Relaxed crystal structures

PbCl2 (Pnma), no spin, relaxed in r2SCAN:
{"group": "Pnma", "cell": {"a": 7.673, "b": 4.551, "c": 9.18}, "sites": [["Pb", "4c", 0.2367, 0.25, 0.0896], ["Cl", "4c", 0.1419, 0.25, 0.4219], ["Cl", "4c", 0.0167, 0.25, 0.8422]]}
